Relaxed structures: Cu2AlBS4

In Cu2AlBS4, a fraction x of the B atoms was replaced by In. Every composition used one cell of 16 atoms with 2 of these sites, and the atoms and the lattice relaxed.

Cu2AlBS4 (C2), relaxed in PBEsol (VASP):
{"group": "C2", "cell": {"a": 7.179, "b": 9.846, "c": 5.076, "beta": 134.99}, "sites": [["Al", "2a", 0, 0.5, 0], ["B", "2b", 0, 0.25, 0.5], ["Cu", "2a", 0, 0, 0], ["Cu", "2b", 0, 0.75, 0.5], ["S", "4c", 0.2195, 0.1369, 0.4976], ["S", "4c", 0.2219, 0.3631, 0.9414]]}

Cu2AlBS4 (C2), relaxed in PBEsol+D3 (GPAW):
{"group": "C2", "cell": {"a": 7.142, "b": 9.803, "c": 5.051, "beta": 134.99}, "sites": [["Al", "2a", 0, 0.5, 0], ["B", "2b", 0, 0.25, 0.5], ["Cu", "2a", 0, 0, 0], ["Cu", "2b", 0, 0.75, 0.5], ["S", "4c", 0.2195, 0.1369, 0.4976], ["S", "4c", 0.2218, 0.363, 0.9413]]}

Cu2AlBS4 (C2), relaxed in TPSS (VASP):
{"group": "C2", "cell": {"a": 7.293, "b": 9.853, "c": 5.157, "beta": 134.99}, "sites": [["Al", "2a", 0, 0.5, 0], ["B", "2b", 0, 0.25, 0.5], ["Cu", "2a", 0, 0, 0], ["Cu", "2b", 0, 0.75, 0.5], ["S", "4c", 0.2168, 0.3636, 0.9368], ["S", "4c", 0.2201, 0.1364, 0.5033]]}

Cu4Al2InBS8 (C2), relaxed in PBEsol (VASP):
{"group": "C2", "cell": {"a": 7.361, "b": 10.339, "c": 7.379, "beta": 90.26}, "sites": [["Al", "4c", 0.2476, 0.2491, 0.768], ["B", "2a", 0, 0.9959, 0], ["Cu", "2a", 0, 0.5102, 0], ["Cu", "2b", 0, 0.998, 0.5], ["Cu", "4c", 0.2369, 0.7482, 0.7686], ["In", "2b", 0, 0.4995, 0.5], ["S", "4c", 0.0033, 0.8864, 0.2194], ["S", "4c", 0.0049, 0.3677, 0.23], ["S", "4c", 0.2214, 0.1048, 0.0003], ["S", "4c", 0.2377, 0.142, 0.5014]]}

Cu4Al2InBS8 (C2), relaxed in PBEsol+D3 (GPAW):
{"group": "C2", "cell": {"a": 7.319, "b": 10.286, "c": 7.332, "beta": 90.21}, "sites": [["Al", "4c", 0.2479, 0.2491, 0.7663], ["B", "2a", 0, 0.996, 0], ["Cu", "2a", 0, 0.511, 0], ["Cu", "2b", 0, 0.9967, 0.5], ["Cu", "4c", 0.2375, 0.7483, 0.7706], ["In", "2b", 0, 0.4996, 0.5], ["S", "4c", 0.0031, 0.8863, 0.22], ["S", "4c", 0.0047, 0.3681, 0.2302], ["S", "4c", 0.2212, 0.1047, 0.999], ["S", "4c", 0.2377, 0.1419, 0.4996]]}

Cu4Al2InBS8 (C2), relaxed in TPSS (VASP):
{"group": "C2", "cell": {"a": 7.469, "b": 10.387, "c": 7.49, "beta": 90.28}, "sites": [["Al", "4c", 0.2445, 0.2492, 0.769], ["B", "2a", 0, 0.9949, 0], ["Cu", "2a", 0, 0.513, 0], ["Cu", "2b", 0, 0.9969, 0.5], ["Cu", "4c", 0.2345, 0.7475, 0.7685], ["In", "2b", 0, 0.5, 0.5], ["S", "4c", 0.0042, 0.368, 0.2307], ["S", "4c", 0.008, 0.885, 0.2167], ["S", "4c", 0.2184, 0.1048, 0.9975], ["S", "4c", 0.2388, 0.1431, 0.5052]]}

Cu2AlInS4 (C2), relaxed in HSE06 (VASP):
{"group": "C2", "cell": {"a": 7.702, "b": 10.823, "c": 5.447, "beta": 134.96}, "sites": [["Al", "2a", 0, 0.5, 0], ["Cu", "2a", 0, 0.9999, 0], ["Cu", "2b", 0, 0.75, 0.5], ["In", "2b", 0, 0.2499, 0.5], ["S", "4c", 0.2324, 0.6177, 0.9782], ["S", "4c", 0.246, 0.8824, 0.5137]]}

Cu2AlInS4 (C2), relaxed in PBEsol (VASP):
{"group": "C2", "cell": {"a": 7.594, "b": 10.752, "c": 5.371, "beta": 134.99}, "sites": [["Al", "2a", 0, 0.5, 0], ["Cu", "2a", 0, 0, 0], ["Cu", "2b", 0, 0.75, 0.5], ["In", "2b", 0, 0.25, 0.5], ["S", "4c", 0.2326, 0.6175, 0.4971], ["S", "4c", 0.2355, 0.8825, 0.9682]]}

Cu2AlInS4 (C2), relaxed in r2SCAN (VASP):
{"group": "C2", "cell": {"a": 7.642, "b": 10.804, "c": 5.405, "beta": 134.99}, "sites": [["Al", "2a", 0, 0.5001, 0], ["Cu", "2a", 0, 0.9998, 0], ["Cu", "2b", 0, 0.2499, 0.5], ["In", "2b", 0, 0.7501, 0.5], ["S", "4c", 0.2316, 0.3827, 0.4914], ["S", "4c", 0.2402, 0.1174, 0.972]]}
